Relaxed point defects in ScNa3Ge2Se6 (P-31c)

Each is one defect in a periodic cell, named by the atoms that it adds and removes. Nearby atoms may have rearranged, and its site needn't be the most stable one. Unless it was free, the lattice is the bulk crystal's, which may come from another functional.

Se in place of one Sc atom (Ge12Na18Sc5Se37, charge -1), relaxed in r2SCAN+rVV10:
72
Lattice="10.1903 5.8834 0 0 11.7668 0 0 0 14.8478" pbc="T T T"
Na 6.519 7.701 0.103
Na 0.047 7.843 0.222
Na 3.367 13.681 0.197
Se 9.081 7.468 1.183
Se 5.527 9.881 1.887
Se 2.312 11.515 1.876
Se 9.089 11.564 1.897
Se 5.805 13.813 1.937
Se 2.006 3.949 1.983
Se 5.595 5.622 2.008
Se 2.419 7.888 1.982
Se 8.976 15.544 2.091
Ge 10.165 17.592 2.313
Ge 6.814 11.755 2.504
Ge 3.319 5.819 2.682
Na 7.1 7.879 3.489
Sc 3.433 9.794 3.678
Se 10.172 9.832 3.676
Na 3.409 13.715 3.705
Sc 6.824 15.666 3.734
Na 0.127 7.549 3.922
Ge 0.029 0.11 4.728
Ge 6.821 11.749 4.904
Ge 3.438 5.932 5.1
Se 4.607 7.992 5.325
Se 0.991 2.182 5.419
Se 7.977 5.732 5.426
Se 1.331 9.999 5.404
Se 4.767 4 5.532
Se 8.124 9.876 5.493
Se 4.536 11.598 5.472
Se 7.793 13.808 5.522
Se 1.475 6.045 6.234
Na 3.412 1.998 7.215
Na 6.818 7.818 7.18
Na 10.176 14.037 7.297
Na 3.433 9.697 7.501
Na 0.006 3.979 7.555
Na 6.808 3.952 7.593
Se 5.605 6.091 9.311
Se 8.862 7.804 9.324
Se 5.823 9.733 9.312
Se 2.255 11.967 9.323
Se 9.065 12.009 9.343
Se 2.394 3.816 9.369
Se 5.47 13.673 9.352
Se 9.16 15.635 9.42
Se 2.07 7.862 9.477
Ge 3.335 5.911 9.923
Ge 10.176 5.939 9.947
Ge 6.794 11.798 9.928
Sc 3.381 1.972 11.128
Na 6.728 3.914 11.135
Sc 6.758 7.856 11.082
Na 10.145 9.831 11.126
Na 3.371 9.868 11.131
Sc 10.162 13.752 11.171
Ge 3.346 5.861 12.313
Ge 10.139 5.921 12.336
Ge 6.77 11.749 12.322
Se 7.817 6.047 12.78
Se 4.624 7.78 12.835
Se 1.288 1.902 12.889
Se 4.352 3.823 12.942
Se 1.071 6.072 12.929
Se 0.924 9.746 12.948
Se 7.721 9.675 12.91
Se 4.484 11.965 12.902
Se 8.069 13.622 12.943
Na 3.387 9.779 14.659
Na 10.139 9.77 14.69
Na 6.911 15.714 14.763

Se in place of one Sc atom (Ge12Na18Sc5Se37, charge -3), loosely relaxed in r2SCAN+rVV10:
72
Lattice="10.1903 5.8834 0 0 11.7668 0 0 0 14.8478" pbc="T T T"
Na 6.666 7.793 0.097
Na 0.072 7.765 0.246
Na 3.429 13.711 0.154
Se 9.221 7.478 1.135
Se 2.235 4.11 1.663
Se 2.464 7.974 1.939
Se 2.318 11.583 1.903
Se 5.779 5.754 1.962
Se 5.524 9.902 1.955
Se 5.753 13.803 2.048
Se 9.036 11.435 2.082
Se 8.991 15.535 2.051
Ge 10.178 17.596 2.361
Ge 3.444 5.878 2.49
Ge 6.782 11.746 2.678
Na 7.23 7.962 3.487
Na 3.122 2.204 3.651
Sc 6.814 3.952 3.689
Sc 3.405 9.867 3.701
Na 0.118 7.559 3.85
Se 9.443 9.824 3.932
Ge 0.004 0.082 4.803
Ge 3.491 6.003 4.922
Ge 6.7 11.868 5.129
Se 4.654 8.072 5.305
Se 7.923 5.776 5.42
Se 1.275 9.903 5.399
Se 4.318 11.835 5.366
Se 0.833 2.125 5.541
Se 4.749 4.06 5.468
Se 7.807 13.936 5.467
Se 1.458 5.996 5.95
Se 7.446 10.596 6.946
Na 3.308 2.086 7.177
Na 6.715 7.771 7.294
Na 0.019 7.972 7.311
Na 0.044 4.04 7.492
Na 3.489 9.792 7.45
Na 6.811 15.696 7.543
Se 5.502 13.575 9.205
Se 8.864 7.765 9.34
Se 2.259 11.925 9.305
Se 2.41 3.795 9.377
Se 5.673 5.925 9.391
Ge 6.867 11.592 9.401
Se 9.215 15.576 9.392
Se 2.162 7.82 9.455
Se 9.277 11.958 9.465
Se 5.603 9.508 9.575
Ge 10.183 5.896 9.944
Ge 3.389 5.867 9.962
Na 0.011 3.874 11.142
Sc 3.448 13.654 11.068
Na 6.801 15.547 11.101
Sc 0.029 7.838 11.201
Sc 6.786 7.772 11.16
Na 3.311 9.821 11.218
Ge 6.829 11.678 11.943
Ge 10.176 5.876 12.342
Ge 3.395 5.801 12.356
Se 1.338 1.861 12.848
Se 7.866 5.935 12.828
Se 7.774 9.651 12.826
Se 4.578 11.923 12.786
Se 8.101 13.528 12.844
Se 4.43 3.741 12.87
Se 4.653 7.706 12.938
Se 1.119 6.032 12.956
Se 0.981 9.72 12.993
Na 0.009 3.91 14.705
Na 3.44 9.85 14.689
Na 6.887 15.622 14.771

Se in place of one Sc atom (Ge12Na18Sc5Se37, charge -5), loosely relaxed in r2SCAN+rVV10:
72
Lattice="10.1903 5.8834 0 0 11.7668 0 0 0 14.8478" pbc="T T T"
Na 3.354 2.213 0.129
Na 0.205 7.738 0.1
Na 6.607 8.061 0.106
Se 8.884 6.657 1.133
Se 2.054 4.133 1.845
Se 8.976 9.026 1.768
Se 8.953 11.751 1.834
Se 2.5 7.93 2.011
Se 5.418 9.996 1.969
Se 2.284 11.546 1.973
Se 5.637 13.905 2.036
Se 5.802 5.783 2.068
Se 9.074 15.191 2.204
Ge 3.453 5.811 2.57
Ge 0.014 11.372 2.586
Ge 6.75 11.868 2.568
Na 3.137 2.136 3.709
Na 7.051 8.024 3.672
Sc 3.415 9.808 3.76
Sc 6.825 15.648 3.76
Na 0.145 7.348 3.901
Ge 3.428 5.901 4.999
Ge 0.034 11.747 4.975
Ge 6.771 11.738 4.992
Se 4.771 3.998 5.545
Se 7.924 5.717 5.493
Se 4.516 7.989 5.455
Se 1.295 9.778 5.506
Se 4.427 11.704 5.455
Se 0.939 1.999 5.576
Se 7.776 13.813 5.578
Se 8.033 9.949 5.669
Se 1.333 5.73 5.913
Na 3.325 1.975 7.244
Na 0.002 7.877 7.321
Na 6.847 7.933 7.272
Na 10.161 9.713 7.606
Na 3.395 9.909 7.565
Na 6.911 15.734 7.615
Se 5.699 6.128 9.248
Se 2.477 3.882 9.301
Se 2.139 7.853 9.325
Se 9.086 11.944 9.343
Se 5.53 13.729 9.291
Se 5.778 9.789 9.355
Se 8.921 7.768 9.473
Se 2.263 12.033 9.506
Se 9.291 15.672 9.46
Ge 3.438 5.96 9.865
Ge 6.8 11.84 9.912
Ge 0.029 0.063 10.512
Na 0.012 3.959 11.035
Sc 0.045 7.923 11.129
Sc 6.827 7.87 11.113
Na 3.398 9.917 11.107
Na 6.852 15.699 11.052
Sc 3.407 2.044 11.15
Ge 3.466 5.928 12.264
Ge 6.799 11.828 12.313
Se 7.631 6.058 12.729
Se 1.436 2.201 12.771
Se 1.163 6.003 12.771
Se 4.604 7.917 12.832
Se 1.13 9.521 12.819
Se 4.573 3.942 12.864
Se 7.798 9.765 12.86
Se 8.123 13.691 12.912
Se 4.53 12.04 12.963
Ge 10.176 5.945 13.155
Na 0.14 4.066 14.49
Na 3.326 9.836 14.699
Na 6.977 4.054 14.826

Se in place of one Sc atom (Ge12Na18Sc5Se37, charge -2, atomic moments summing to 0.6 μB), loosely relaxed in r2SCAN+rVV10:
72
Lattice="10.1903 5.8834 0 0 11.7668 0 0 0 14.8478" pbc="T T T"
Na 3.54 13.632 0.148
Na 0.098 7.809 0.223
Na 6.675 7.82 0.18
Se 2.429 4.13 1.405
Se 9.191 7.656 1.442
Se 2.451 7.969 1.931
Se 9.046 11.526 1.906
Se 2.301 11.577 1.868
Se 5.813 5.83 2.046
Se 5.528 9.9 1.952
Se 5.803 13.806 2.012
Se 8.953 15.597 1.99
Ge 0 11.698 2.409
Ge 3.46 5.88 2.458
Ge 6.793 11.752 2.655
Se 9.683 9.806 3.533
Na 3.109 2.241 3.56
Sc 6.799 3.952 3.716
Na 7.147 8.091 3.74
Sc 3.394 9.852 3.695
Na 0.073 7.663 3.792
Ge 0.017 0.05 4.834
Ge 3.371 5.937 4.895
Ge 6.709 11.807 5.093
Se 4.506 7.999 5.341
Se 4.336 11.84 5.297
Se 0.854 2.128 5.443
Se 7.937 5.748 5.448
Se 1.28 9.886 5.426
Se 4.702 4.048 5.471
Se 7.779 13.892 5.474
Se 1.25 5.86 5.777
Se 7.523 10.254 6.531
Na 3.291 2.041 7.137
Na 10.182 13.814 7.249
Na 6.675 7.691 7.255
Na 3.556 9.885 7.429
Na 6.792 3.928 7.545
Na 10.175 9.833 7.479
Se 2.273 11.927 9.335
Se 5.499 13.575 9.304
Se 2.421 3.784 9.369
Se 5.671 5.999 9.403
Se 8.864 7.75 9.363
Se 2.115 7.78 9.397
Se 9.122 11.931 9.418
Se 9.213 15.561 9.396
Se 5.755 9.63 9.525
Ge 6.824 11.708 9.93
Ge 0.001 11.763 9.943
Ge 3.383 5.864 9.955
Na 0.011 3.876 11.138
Sc 3.426 13.682 11.105
Na 6.815 15.612 11.132
Sc 0.023 7.815 11.167
Sc 6.807 7.796 11.177
Na 3.362 9.774 11.173
Ge 3.395 5.807 12.345
Ge 0.005 11.744 12.337
Ge 6.824 11.714 12.319
Se 1.344 1.841 12.887
Se 4.445 3.754 12.85
Se 1.111 6.03 12.919
Se 7.905 6.005 12.908
Se 4.677 7.701 12.928
Se 0.989 9.688 12.94
Se 7.799 9.653 12.942
Se 4.53 11.899 12.891
Se 8.114 13.595 12.961
Na 0.074 3.88 14.708
Na 3.418 9.788 14.705
Na 6.806 3.937 14.805

Se in place of one Ge atom (Ge11Na18Sc6Se37, charge +2), loosely relaxed in r2SCAN+rVV10:
72
Lattice="10.1903 5.8834 0 0 11.7668 0 0 0 14.8478" pbc="T T T"
Na 3.457 2.011 0.115
Na 6.724 7.888 0.123
Na 10.164 13.634 0.136
Se 5.22 10.254 1.851
Se 9.086 11.348 1.88
Se 2.6 11.499 1.939
Se 6.281 14.003 1.851
Se 8.543 15.578 1.924
Se 2.136 3.979 1.962
Se 5.668 5.749 1.968
Se 9.26 7.95 1.958
Se 2.383 7.96 1.96
Se 0.038 11.716 2.359
Ge 3.384 5.906 2.527
Ge 6.889 11.81 2.587
Na 6.743 7.91 3.709
Na 10.116 13.623 3.685
Na 3.497 13.753 3.73
Sc 0.069 3.924 3.785
Sc 3.375 9.735 3.842
Sc 6.711 4.033 3.896
Ge 3.37 5.88 4.919
Ge 0.018 11.752 4.882
Ge 6.804 11.772 4.99
Se 1.029 2.001 5.426
Se 7.959 5.807 5.449
Se 1.217 9.839 5.426
Se 1.105 5.685 5.536
Se 8.11 9.875 5.493
Se 4.524 11.578 5.517
Se 7.75 13.859 5.539
Se 4.667 4.013 5.582
Se 4.363 7.935 5.552
Na 6.78 7.883 7.322
Na 3.418 13.702 7.314
Na 10.151 13.691 7.306
Na 0.002 3.901 7.678
Na 6.797 3.939 7.691
Na 3.376 9.807 7.683
Se 2.068 7.766 9.343
Se 8.879 7.764 9.349
Se 2.264 11.95 9.35
Se 2.429 3.807 9.354
Se 5.667 6.083 9.355
Se 5.805 9.716 9.367
Se 9.059 11.934 9.366
Se 5.495 13.659 9.358
Se 9.222 15.583 9.351
Ge 3.386 5.893 9.915
Ge 10.184 5.888 9.933
Ge 6.787 11.778 9.955
Na 0.006 3.899 11.136
Na 6.803 3.942 11.129
Sc 6.79 7.87 11.125
Na 3.369 9.807 11.133
Sc 3.412 13.712 11.124
Sc 10.167 13.711 11.131
Ge 3.371 5.879 12.305
Ge 6.782 11.765 12.344
Ge 10.185 17.641 12.323
Se 1.331 1.839 12.918
Se 4.355 3.822 12.889
Se 1.1 6.069 12.908
Se 7.916 6.135 12.913
Se 4.69 7.745 12.892
Se 0.921 9.684 12.929
Se 7.766 9.708 12.932
Se 4.502 11.956 12.932
Se 8.08 13.648 12.919
Na 0.082 3.873 14.543
Na 6.73 4.077 14.455
Na 3.314 9.718 14.5

Se in place of one Ge atom (Ge11Na18Sc6Se37, charge -2), loosely relaxed in r2SCAN+rVV10:
72
Lattice="10.1903 5.8834 0 0 11.7668 0 0 0 14.8478" pbc="T T T"
Na 3.358 2.019 0.194
Na 6.836 7.837 0.222
Na 10.144 13.696 0.215
Se 0.038 11.73 1.532
Se 2.079 4.07 1.925
Se 5.668 5.665 1.88
Se 2.397 7.978 1.905
Se 9.236 8.099 1.851
Se 2.558 11.689 1.91
Se 8.659 15.46 1.868
Se 5.567 9.79 2.003
Se 9.062 11.575 1.982
Se 5.656 13.735 2.003
Ge 3.406 5.931 2.514
Ge 6.774 11.737 2.544
Na 6.901 7.753 3.708
Sc 3.347 9.821 3.745
Na 10.155 13.797 3.703
Sc 6.793 15.677 3.713
Na 3.318 1.987 3.769
Sc 0.056 3.914 3.819
Ge 0.036 0.039 4.438
Ge 3.406 5.905 4.912
Ge 6.778 11.726 4.938
Se 7.902 5.607 5.426
Se 1.336 9.847 5.434
Se 1.003 2.188 5.53
Se 4.626 3.975 5.499
Se 1.112 5.855 5.471
Se 4.478 7.929 5.459
Se 8.115 9.865 5.547
Se 4.504 11.572 5.542
Se 7.72 13.805 5.535
Na 3.328 1.948 7.202
Na 6.886 7.725 7.158
Na 10.176 13.853 7.175
Na 0.067 4.007 7.549
Na 6.757 3.962 7.523
Na 3.385 9.732 7.512
Se 2.076 7.775 9.344
Se 5.834 9.682 9.325
Se 9.068 11.983 9.332
Se 5.467 13.655 9.327
Se 2.428 3.827 9.361
Se 5.673 6.074 9.359
Se 8.894 7.777 9.381
Se 2.267 11.937 9.383
Se 9.2 15.602 9.393
Ge 3.394 5.904 9.935
Ge 6.785 11.772 9.889
Ge 10.187 5.898 10.011
Na 6.773 3.92 11.128
Sc 6.81 7.842 11.13
Na 3.402 9.804 11.127
Na 10.181 9.825 11.115
Sc 3.385 13.714 11.118
Sc 10.184 13.751 11.129
Ge 3.388 5.892 12.326
Ge 6.78 11.758 12.278
Ge 10.178 17.638 12.417
Se 1.295 1.903 12.903
Se 4.359 3.819 12.89
Se 1.101 6.086 12.899
Se 7.871 6.06 12.931
Se 4.704 7.763 12.908
Se 1.001 9.683 12.934
Se 7.766 9.708 12.891
Se 4.509 11.969 12.895
Se 8.082 13.631 12.877
Na 3.482 9.846 14.749
Na 10.172 9.875 14.677
Na 6.694 15.555 14.71

Se in place of one Ge atom (Ge11Na18Sc6Se37, charge -4), relaxed in r2SCAN+rVV10:
72
Lattice="10.1903 5.8834 0 0 11.7668 0 0 0 14.8478" pbc="T T T"
Na 10.153 13.632 0.143
Na 3.379 1.988 0.179
Na 6.813 7.863 0.186
Se 10.146 17.539 1.708
Se 8.609 15.406 1.83
Se 5.66 5.666 1.927
Se 2.401 7.966 1.947
Se 9.231 8.102 1.939
Se 2.079 4.064 1.985
Se 5.562 9.785 2.03
Se 9.062 11.572 2.015
Se 2.516 11.654 1.985
Se 5.634 13.724 2.043
Ge 3.403 5.924 2.589
Ge 6.77 11.73 2.583
Na 6.904 7.774 3.743
Na 10.138 13.812 3.712
Sc 6.785 15.675 3.744
Na 3.312 1.98 3.825
Sc 3.356 9.802 3.789
Sc 0.068 3.948 3.897
Ge 0.11 0.104 4.49
Ge 3.411 5.911 4.998
Ge 6.772 11.732 4.984
Se 7.932 5.604 5.375
Se 1.331 9.817 5.418
Se 1.103 5.937 5.523
Se 4.524 7.923 5.52
Se 1.067 2.308 5.602
Se 4.624 3.963 5.558
Se 8.115 9.88 5.604
Se 4.495 11.577 5.581
Se 7.724 13.814 5.567
Na 6.985 7.682 7.294
Na 0.013 8.07 7.331
Na 3.256 1.922 7.381
Na 0.095 4.046 7.65
Na 6.761 4.008 7.6
Na 3.366 9.718 7.588
Ge 3.397 5.894 9.081
Se 5.857 9.692 9.325
Se 9.063 12.001 9.349
Se 5.458 13.659 9.35
Se 9.017 7.853 9.442
Se 2.232 3.612 9.526
Se 5.935 6.069 9.477
Se 2.013 8.025 9.49
Se 2.287 11.786 9.457
Se 9.082 15.659 9.455
Ge 6.783 11.781 9.924
Ge 0.002 0.012 10.036
Sc 3.348 1.96 11.146
Sc 6.807 7.826 11.142
Sc 0.035 7.872 11.142
Na 6.745 3.924 11.191
Na 3.442 9.789 11.21
Na 10.17 9.845 11.211
Ge 3.395 5.879 11.728
Ge 6.785 11.764 12.329
Ge 10.173 17.627 12.446
Se 4.304 3.85 12.772
Se 1.165 6.085 12.769
Se 4.695 7.697 12.78
Se 8.044 13.663 12.915
Se 1.285 1.859 13.02
Se 7.891 6.068 13.019
Se 0.983 9.691 13.028
Se 7.811 9.738 12.954
Se 4.517 11.923 12.961
Na 6.605 3.816 14.65
Na 0.032 4.007 14.67
Na 3.484 9.774 14.711

Se in place of one Ge atom (Ge11Na18Sc6Se37, charge -6), loosely relaxed in r2SCAN+rVV10:
72
Lattice="10.1903 5.8834 0 0 11.7668 0 0 0 14.8478" pbc="T T T"
Na 6.725 7.813 0.101
Na 3.247 1.877 0.235
Na 0.141 7.862 0.161
Se 8.872 6.31 1.588
Se 8.997 8.725 1.73
Se 2.038 4.025 1.886
Se 5.733 5.706 1.916
Se 2.475 7.894 1.931
Se 5.654 13.781 1.936
Se 5.578 9.831 1.978
Se 9.102 11.791 2.009
Se 2.293 11.513 2.086
Se 8.941 15.303 2.136
Ge 3.448 5.813 2.513
Ge 6.786 11.791 2.512
Na 6.978 7.74 3.657
Sc 3.351 9.817 3.715
Na 3.303 13.657 3.692
Sc 6.898 15.673 3.713
Sc 0.051 3.919 3.783
Ge 0.054 11.434 3.803
Na 0.156 7.789 3.866
Ge 3.459 5.828 4.924
Ge 6.794 11.748 4.924
Se 0.869 1.992 5.226
Se 7.949 5.562 5.359
Se 4.631 3.85 5.484
Se 4.575 7.839 5.451
Se 1.428 9.774 5.452
Se 8.103 9.866 5.527
Se 4.531 11.563 5.542
Se 1.183 5.759 5.599
Se 7.775 13.781 5.577
Na 3.181 1.861 7.143
Na 6.983 7.675 7.15
Na 0.015 8.013 7.24
Na 0.054 3.773 7.494
Na 6.819 3.969 7.499
Na 3.428 9.715 7.499
Se 2.457 3.841 9.283
Se 5.689 6.081 9.273
Se 2.106 7.792 9.311
Se 5.8 9.729 9.308
Se 9.081 11.924 9.302
Se 5.503 13.689 9.284
Se 8.923 7.761 9.472
Se 2.245 11.995 9.507
Se 9.235 15.641 9.498
Ge 3.42 5.914 9.883
Ge 6.793 11.799 9.864
Ge 0.009 0.036 10.62
Na 10.178 9.834 11.035
Sc 3.362 1.98 11.137
Sc 6.847 7.831 11.093
Sc 0.008 7.926 11.119
Na 3.393 9.871 11.086
Na 6.801 15.65 11.067
Ge 3.446 5.891 12.284
Ge 6.789 11.767 12.271
Se 7.676 6.007 12.743
Se 1.376 2.152 12.797
Se 1.14 6.011 12.795
Se 4.61 7.873 12.823
Se 1.095 9.568 12.816
Se 4.509 3.883 12.889
Se 7.788 9.719 12.874
Se 4.517 11.982 12.917
Se 8.104 13.624 12.913
Ge 10.139 5.931 13.463
Na 0.085 4.125 14.556
Na 3.384 9.871 14.797
Na 6.946 15.681 14.816

Se in place of one Ge atom (Ge11Na18Sc6Se37, charge +1, atomic moments summing to 0.7 μB), relaxed in r2SCAN+rVV10:
72
Lattice="10.1903 5.8834 0 0 11.7668 0 0 0 14.8478" pbc="T T T"
Na 3.443 2.006 0.155
Na 6.744 7.864 0.153
Na 10.17 13.682 0.164
Se 5.678 5.683 1.949
Se 2.41 7.956 1.949
Se 5.431 9.96 1.917
Se 9.059 11.459 1.916
Se 5.924 13.851 1.913
Se 2.094 4.018 1.957
Se 9.17 8.109 1.974
Se 2.511 11.596 1.986
Se 8.721 15.597 1.981
Se 0.007 0.014 2.267
Ge 3.4 5.898 2.524
Ge 6.807 11.765 2.57
Na 6.737 7.892 3.719
Na 10.166 13.652 3.716
Na 3.473 13.761 3.726
Sc 6.724 3.912 3.784
Sc 0.032 3.978 3.782
Sc 3.424 9.77 3.761
Ge 10.188 17.639 4.795
Ge 3.397 5.88 4.923
Ge 6.796 11.753 4.969
Se 0.998 2.012 5.381
Se 7.934 5.752 5.369
Se 1.251 9.875 5.372
Se 4.351 7.953 5.54
Se 8.112 9.875 5.53
Se 4.517 11.574 5.526
Se 7.756 13.832 5.536
Se 4.702 4.015 5.568
Se 1.133 5.692 5.556
Na 6.782 7.868 7.278
Na 3.399 13.706 7.28
Na 10.162 13.724 7.282
Na 3.376 9.819 7.65
Na 0.006 3.898 7.654
Na 6.819 3.944 7.657
Se 2.078 7.773 9.346
Se 2.428 3.813 9.356
Se 5.673 6.079 9.355
Se 8.875 7.769 9.351
Se 5.812 9.708 9.364
Se 9.067 11.945 9.361
Se 2.268 11.957 9.36
Se 5.488 13.66 9.353
Se 9.222 15.59 9.362
Ge 3.393 5.895 9.923
Ge 10.185 5.898 9.946
Ge 6.789 11.779 9.94
Na 0 3.917 11.136
Na 6.794 3.933 11.134
Sc 6.789 7.858 11.136
Na 3.378 9.81 11.136
Sc 3.411 13.726 11.133
Sc 10.182 13.72 11.134
Ge 3.386 5.881 12.314
Ge 6.785 11.759 12.33
Ge 10.183 17.644 12.338
Se 1.317 1.857 12.923
Se 4.374 3.825 12.901
Se 1.11 6.079 12.909
Se 7.906 6.098 12.932
Se 4.687 7.759 12.901
Se 0.952 9.694 12.934
Se 7.771 9.702 12.922
Se 4.505 11.962 12.922
Se 8.09 13.638 12.91
Na 0.051 3.909 14.59
Na 6.781 3.961 14.586
Na 3.355 9.789 14.604

Se in place of one Ge atom (Ge11Na18Sc6Se37, charge -1, atomic moments summing to 0.7 μB), relaxed in r2SCAN+rVV10:
72
Lattice="10.1903 5.8834 0 0 11.7668 0 0 0 14.8478" pbc="T T T"
Na 3.358 2.01 0.183
Na 6.829 7.836 0.196
Na 10.16 13.716 0.198
Se 0.029 11.744 1.849
Se 2.079 4.062 1.922
Se 5.677 5.668 1.89
Se 2.407 7.978 1.909
Se 9.19 8.122 1.94
Se 5.561 9.809 1.969
Se 9.062 11.586 1.952
Se 2.566 11.695 1.983
Se 5.681 13.745 1.969
Se 8.7 15.468 1.95
Ge 3.407 5.923 2.499
Ge 6.78 11.743 2.541
Na 6.84 7.797 3.711
Sc 3.4 9.814 3.718
Na 10.168 13.728 3.712
Sc 6.76 15.645 3.697
Na 3.369 2.013 3.768
Sc 0.031 3.952 3.774
Ge 0.002 0.004 4.575
Ge 3.406 5.896 4.9
Ge 6.781 11.734 4.938
Se 0.985 2.11 5.435
Se 7.898 5.653 5.378
Se 1.304 9.857 5.373
Se 4.652 3.991 5.516
Se 1.124 5.797 5.498
Se 4.435 7.938 5.478
Se 8.114 9.875 5.534
Se 4.511 11.571 5.536
Se 7.724 13.81 5.531
Na 3.343 1.949 7.202
Na 6.848 7.782 7.179
Na 10.172 13.815 7.185
Na 3.378 9.767 7.537
Na 6.778 3.946 7.555
Na 0.041 3.962 7.559
Se 2.425 3.823 9.349
Se 5.672 6.073 9.346
Se 2.08 7.776 9.336
Se 8.887 7.777 9.343
Se 5.831 9.687 9.329
Se 2.272 11.944 9.348
Se 9.068 11.974 9.33
Se 5.469 13.652 9.328
Se 9.208 15.595 9.357
Ge 3.394 5.901 9.927
Ge 10.188 5.898 9.943
Ge 6.788 11.773 9.9
Na 6.776 3.922 11.125
Sc 6.801 7.842 11.123
Sc -0.001 7.853 11.122
Na 3.4 9.805 11.126
Na 10.184 9.821 11.113
Sc 3.392 13.724 11.116
Ge 3.389 5.888 12.32
Ge 6.782 11.759 12.288
Ge 10.182 17.641 12.338
Se 1.292 1.883 12.898
Se 4.361 3.818 12.894
Se 1.105 6.086 12.9
Se 7.897 6.064 12.918
Se 4.704 7.759 12.903
Se 0.985 9.701 12.92
Se 7.768 9.703 12.887
Se 4.507 11.971 12.892
Se 8.09 13.633 12.878
Na 10.17 9.849 14.668
Na 3.455 9.855 14.719
Na 6.743 15.583 14.704

Se in place of one Ge atom (Ge11Na18Sc6Se37, charge -3, atomic moments summing to 0.7 μB), relaxed in r2SCAN+rVV10:
72
Lattice="10.1903 5.8834 0 0 11.7668 0 0 0 14.8478" pbc="T T T"
Na 3.406 2.016 0.126
Na 6.786 7.868 0.137
Na 10.151 13.667 0.132
Se 5.669 5.674 1.941
Se 0.021 11.747 1.886
Se 2.09 4.058 1.98
Se 2.403 7.97 1.961
Se 9.194 8.135 1.965
Se 5.564 9.807 2.01
Se 9.065 11.586 1.991
Se 2.571 11.691 2.008
Se 5.674 13.748 2.009
Se 8.678 15.474 1.953
Ge 3.406 5.923 2.581
Ge 6.779 11.746 2.581
Na 10.155 13.746 3.741
Sc 6.756 15.648 3.733
Na 3.372 2 3.817
Sc 0.038 3.961 3.821
Na 6.846 7.806 3.752
Sc 3.401 9.813 3.755
Ge 0.01 0.008 4.588
Ge 3.406 5.903 4.988
Ge 6.78 11.738 4.984
Se 7.906 5.653 5.387
Se 1.304 9.856 5.391
Se 0.985 2.117 5.462
Se 4.458 7.944 5.536
Se 4.645 3.977 5.572
Se 1.111 5.825 5.552
Se 8.118 9.877 5.573
Se 4.507 11.571 5.577
Se 7.729 13.817 5.567
Na 6.94 7.742 7.335
Na 3.247 1.907 7.378
Na 0.01 8.02 7.356
Na 3.373 9.752 7.636
Na 0.061 3.959 7.655
Na 6.764 3.979 7.651
Ge 3.397 5.895 9.08
Se 5.85 9.698 9.337
Se 9.067 11.981 9.346
Se 5.458 13.65 9.343
Se 9.008 7.843 9.434
Se 2.283 11.794 9.449
Se 9.087 15.649 9.442
Se 2.234 3.605 9.494
Se 5.935 6.069 9.477
Se 2.013 8.027 9.483
Ge 6.788 11.782 9.93
Ge 10.188 5.888 10.017
Sc 3.353 1.967 11.139
Sc 6.801 7.826 11.146
Sc 0.038 7.863 11.14
Na 6.748 3.922 11.191
Na 3.438 9.789 11.21
Na 10.176 9.841 11.198
Ge 3.394 5.878 11.731
Ge 6.787 11.767 12.335
Ge 10.176 17.628 12.423
Se 4.314 3.854 12.769
Se 1.166 6.087 12.773
Se 4.689 7.697 12.78
Se 8.049 13.667 12.92
Se 1.283 1.858 13.01
Se 7.902 6.068 13.018
Se 0.982 9.699 13.026
Se 7.817 9.739 12.951
Se 4.516 11.922 12.954
Na 6.667 3.851 14.646
Na 0.049 4.017 14.632
Na 3.477 9.769 14.679

Se in place of one Ge atom (Ge11Na18Sc6Se37, charge -5, atomic moments summing to 0.7 μB), loosely relaxed in r2SCAN+rVV10:
72
Lattice="10.1903 5.8834 0 0 11.7668 0 0 0 14.8478" pbc="T T T"
Na 10.117 9.729 0.013
Na 3.449 2.241 0.067
Na 10.113 13.703 0.21
Na 6.941 7.82 0.328
Se 5.649 5.641 1.938
Se 2.339 7.922 1.904
Se 2.083 4.013 1.99
Se 5.582 9.733 2.036
Se 0.892 10.782 1.969
Se 9.041 11.615 2
Se 3.01 12.05 1.975
Se 5.676 13.754 2.013
Se 8.628 15.401 2.021
Se 9.206 7.896 2.281
Ge 3.379 5.903 2.553
Ge 6.751 11.71 2.575
Sc 3.101 9.966 3.577
Sc 10.127 9.748 3.748
Na 6.782 7.811 3.795
Na 10.158 13.788 3.792
Sc 6.794 15.67 3.759
Na 3.382 2.157 3.932
Ge 10.11 6.03 4.189
Ge 3.364 5.947 4.969
Ge 6.722 11.742 4.989
Se 0.939 2.077 5.438
Se 7.91 5.678 5.362
Se 1.227 10.003 5.441
Se 1.077 5.821 5.547
Se 4.36 8.018 5.457
Se 4.636 4.054 5.637
Se 8.063 9.893 5.615
Se 4.452 11.593 5.564
Se 7.691 13.811 5.608
Na 6.851 7.741 7.249
Na 3.202 1.891 7.316
Na 0.05 8.055 7.273
Na 3.301 9.778 7.527
Na 0.061 3.937 7.572
Na 6.797 4.015 7.603
Ge 3.384 5.9 9.059
Se 5.833 9.703 9.342
Se 9.068 11.976 9.337
Se 5.456 13.653 9.331
Se 8.995 7.849 9.427
Se 9.092 15.647 9.441
Se 2.214 3.61 9.481
Se 5.924 6.069 9.475
Se 2.019 8.045 9.479
Se 2.282 11.797 9.461
Ge 6.789 11.784 9.926
Ge 10.182 5.897 10.012
Sc 3.35 1.98 11.12
Sc 6.787 7.829 11.145
Sc 0.047 7.851 11.133
Na 6.77 3.922 11.18
Na 3.437 9.799 11.225
Na 10.165 9.837 11.218
Ge 3.38 5.908 11.71
Ge 6.785 11.771 12.334
Ge 10.179 17.627 12.418
Se 4.346 3.879 12.714
Se 1.159 6.077 12.778
Se 4.688 7.701 12.786
Se 4.514 11.951 12.946
Se 8.056 13.67 12.91
Se 1.277 1.871 12.995
Se 7.903 6.082 13.017
Se 0.984 9.69 13.002
Se 7.797 9.734 12.966
Na 6.727 15.613 14.72
Na 3.476 9.88 14.797
